Relaxed structures from a DFT study of the aqueous equilibrium C6H7NO6²⁻ ⇌ C6H6NO6³⁻ + H⁺; ligand, in any protonation state: nitrilotriacetate

They can include metastable forms and fragments. Learned potentials proposed many of the starting structures.

A dissolved species (6 C, 6 H, 1 N and 6 O atoms, charge -3, singlet), relaxed in B3LYP-D4 in a continuum of water:
19
pbc="F F F"
N 0.081 0.059 0.036
C 0.397 -1.33 0.318
C 1.827 -1.782 -0.034
O 2.74 -0.923 -0.153
O 1.993 -3.033 -0.136
C -1.096 0.507 0.759
C -0.926 0.686 2.28
O -1.999 0.7 2.951
O 0.226 0.852 2.762
C -0.03 0.312 -1.39
C 0.079 1.786 -1.825
O -0.374 2.05 -2.977
O 0.634 2.62 -1.062
H 0.295 -1.505 1.402
H -0.315 -2.029 -0.172
H -1.97 -0.158 0.588
H -1.39 1.499 0.381
H 0.795 -0.204 -1.909
H -0.968 -0.104 -1.817

A dissolved species (6 C, 6 H, 1 N and 6 O atoms, charge -3, singlet), relaxed in B3LYP-D4 in a continuum of water:
19
pbc="F F F"
N 0.115 0.169 0.231
C 0.631 -1.019 0.877
C -0.06 -2.381 0.619
O 0.563 -3.397 1.05
O -1.178 -2.417 0.037
C -1.154 0.673 0.708
C -1.324 2.208 0.667
O -2.513 2.624 0.802
O -0.314 2.949 0.542
C 0.295 0.214 -1.205
C 1.744 0.399 -1.701
O 1.951 0.076 -2.908
O 2.614 0.884 -0.93
H 1.693 -1.146 0.61
H 0.612 -0.871 1.971
H -1.266 0.394 1.77
H -2.029 0.236 0.188
H -0.123 -0.674 -1.721
H -0.257 1.08 -1.605

A dissolved species (6 C, 6 H, 1 N and 6 O atoms, charge -3, singlet), relaxed in B3LYP-D4 in a continuum of water:
19
pbc="F F F"
N -0.043 -0.257 -0.183
C -1.454 -0.032 -0.414
C -2.398 -1.165 0.047
O -1.936 -2.315 0.27
O -3.621 -0.849 0.134
C 0.376 -0.118 1.195
C 1.607 -0.949 1.617
O 1.915 -1.984 0.969
O 2.212 -0.539 2.652
C 0.871 0.294 -1.162
C 1.068 1.828 -1.234
O 2.024 2.219 -1.968
O 0.286 2.591 -0.606
H -1.622 0.067 -1.499
H -1.831 0.908 0.037
H 0.569 0.934 1.485
H -0.44 -0.467 1.849
H 1.869 -0.149 -1.018
H 0.547 -0.018 -2.171

A dissolved species (6 C, 6 H, 1 N and 6 O atoms, charge -3, singlet), relaxed in B3LYP-D4 in a continuum of water:
19
pbc="F F F"
N 0.076 0.309 0.025
C 0.638 -0.946 0.479
C -0.085 -2.269 0.122
O -1.15 -2.249 -0.55
O 0.476 -3.321 0.553
C -1.15 0.71 0.683
C -1.003 1.149 2.158
O -2.064 1.104 2.848
O 0.109 1.563 2.579
C 0.161 0.546 -1.4
C 1.581 0.805 -1.953
O 1.724 0.612 -3.196
O 2.485 1.225 -1.183
H 1.668 -1.043 0.099
H 0.73 -0.929 1.577
H -1.945 -0.059 0.648
H -1.556 1.592 0.16
H -0.286 -0.26 -2.013
H -0.409 1.461 -1.637

A dissolved species with 12 outer waters (6 C, 30 H, 1 N and 18 O atoms, charge -3, singlet), relaxed in B3LYP-D4 in a continuum of water:
55
pbc="F F F"
N -0.259 0.139 -0.02
C 0.045 -1.275 0.135
C 1.412 -1.733 -0.371
O 2.315 -0.905 -0.634
O 1.551 -2.997 -0.474
C -1.426 0.506 0.77
C -1.234 0.449 2.289
O -2.272 0.218 2.978
O -0.094 0.671 2.779
C -0.449 0.488 -1.42
C -0.37 1.978 -1.76
O -0.83 2.303 -2.897
O 0.162 2.789 -0.958
H 0.032 -1.534 1.205
H -0.72 -1.923 -0.343
H -2.31 -0.11 0.51
H -1.695 1.551 0.548
H 0.343 0.015 -2.021
H -1.41 0.101 -1.818
O 0.471 5.441 -1.623
H 0.377 4.497 -1.348
H 0.042 5.438 -2.504
O 1.312 2.643 1.496
H 0.844 1.919 1.977
H 0.88 2.636 0.607
O 4.778 -1.771 -1.549
H 3.911 -1.427 -1.226
H 4.631 -2.739 -1.536
O -2.549 0.355 5.665
H -3.032 1.175 5.842
H -2.443 0.329 4.677
O -1.89 0.565 -4.697
H -1.893 1.077 -5.518
H -1.498 1.177 -4.022
O 3.741 -4.4 -1.234
H 2.941 -3.877 -0.964
H 3.486 -4.83 -2.064
O 0.266 0.723 5.506
H -0.664 0.622 5.794
H 0.179 0.705 4.522
O 0.115 -4.247 -2.52
H -0.574 -4.763 -2.076
H 0.587 -3.795 -1.787
O -4.749 -0.327 1.997
H -5.297 -0.341 2.795
H -3.835 -0.126 2.324
O 3.541 1.155 0.789
H 3.084 0.435 0.305
H 2.8 1.741 1.074
O -0.83 4.746 -4.055
H -1.759 5.018 -4.098
H -0.845 3.855 -3.613
O 0.013 -4.713 1.042
H 0.517 -5.54 1.026
H 0.55 -4.087 0.499

A dissolved species with 12 outer waters (6 C, 30 H, 1 N and 18 O atoms, charge -3, singlet), relaxed in B3LYP-D4 in a continuum of water:
55
pbc="F F F"
N -0.119 -0.261 -0.499
C -0.054 -1.683 -0.189
C 1.277 -2.365 -0.522
O 2.346 -1.696 -0.452
O 1.226 -3.595 -0.809
C -1.307 0.345 0.083
C -1.296 0.548 1.599
O -2.418 0.814 2.123
O -0.215 0.487 2.243
C -0.073 -0.048 -1.938
C 0.179 1.387 -2.408
O -0.062 1.609 -3.632
O 0.622 2.252 -1.606
H -0.194 -1.822 0.896
H -0.867 -2.25 -0.687
H -2.228 -0.218 -0.174
H -1.439 1.353 -0.338
H 0.753 -0.64 -2.364
H -0.996 -0.407 -2.44
O -0.97 -0.267 -5.377
H -0.89 0.17 -6.238
H -0.638 0.403 -4.724
O 0.38 4.078 -4.75
H 0.636 4.576 -3.947
H 0.215 3.174 -4.384
O -4.123 -0.438 6.039
H -4.793 0.067 6.522
H -3.572 0.248 5.583
O 2.687 2.432 0.245
H 1.95 2.314 -0.393
H 2.656 1.609 0.787
O 0.173 0.994 4.876
H 0.036 0.822 3.907
H 0.731 1.786 4.912
O -2.595 1.433 4.759
H -1.652 1.358 5.022
H -2.56 1.214 3.791
O 2.399 0.06 1.651
H 1.432 0.191 1.808
H 2.418 -0.547 0.874
O 3.526 -5.028 -1.274
H 2.678 -4.545 -1.114
H 4.19 -4.325 -1.119
O 4.884 -2.585 -0.76
H 3.95 -2.269 -0.631
H 5.29 -2.524 0.117
O 1.093 4.875 -2.12
H 0.896 3.919 -1.938
H 0.422 5.367 -1.624
O -1.039 -5.102 -0.888
H -0.697 -6.003 -0.991
H -0.231 -4.53 -0.855
O -4.752 0.994 0.736
H -5.374 1.349 1.388
H -3.891 0.924 1.223

A dissolved species with 12 outer waters (6 C, 30 H, 1 N and 18 O atoms, charge -3, singlet), relaxed in B3LYP-D4 in a continuum of water:
55
pbc="F F F"
N -0.523 -0.385 0.038
C -0.532 -1.768 0.492
C 0.847 -2.43 0.57
O 1.852 -1.729 0.869
O 0.895 -3.68 0.375
C -1.781 0.282 0.337
C -2.058 0.57 1.816
O -3.25 0.909 2.087
O -1.133 0.49 2.665
C -0.223 -0.318 -1.386
C 0.078 1.084 -1.926
O -0.244 1.315 -3.125
O 0.667 1.914 -1.177
H -0.93 -1.809 1.518
H -1.192 -2.403 -0.132
H -2.654 -0.273 -0.065
H -1.795 1.267 -0.156
H 0.687 -0.908 -1.588
H -1.032 -0.762 -2
O 0.61 3.616 -4.375
H 0.276 2.785 -3.958
H 1.123 4.018 -3.644
O -4.24 1.803 4.437
H -3.861 1.494 3.571
H -4.331 2.763 4.34
O 2.476 0.87 0.525
H 1.788 1.265 -0.07
H 2.152 -0.057 0.667
O 4.463 -2.255 0.23
H 3.531 -2.124 0.531
H 4.653 -1.432 -0.271
O 1.261 1.9 2.83
H 1.779 1.589 2.054
H 0.415 1.412 2.745
O -1.218 -5.238 -0.324
H -0.856 -6.135 -0.277
H -0.464 -4.648 -0.065
O -1.616 -0.377 -4.759
H -1.117 0.217 -4.143
H -1.665 0.118 -5.59
O 1.847 4.246 -1.893
H 2.799 4.066 -1.859
H 1.417 3.388 -1.636
O 3.248 -4.595 -0.799
H 3.837 -3.841 -0.587
H 2.403 -4.331 -0.367
O -1.648 1.031 5.318
H -1.43 0.819 4.378
H -2.568 1.359 5.244
O -5.224 1.184 0.238
H -4.49 1.072 0.896
H -5.973 1.505 0.762
O 4.679 0.297 -0.981
H 3.87 0.569 -0.474
H 4.399 0.282 -1.908
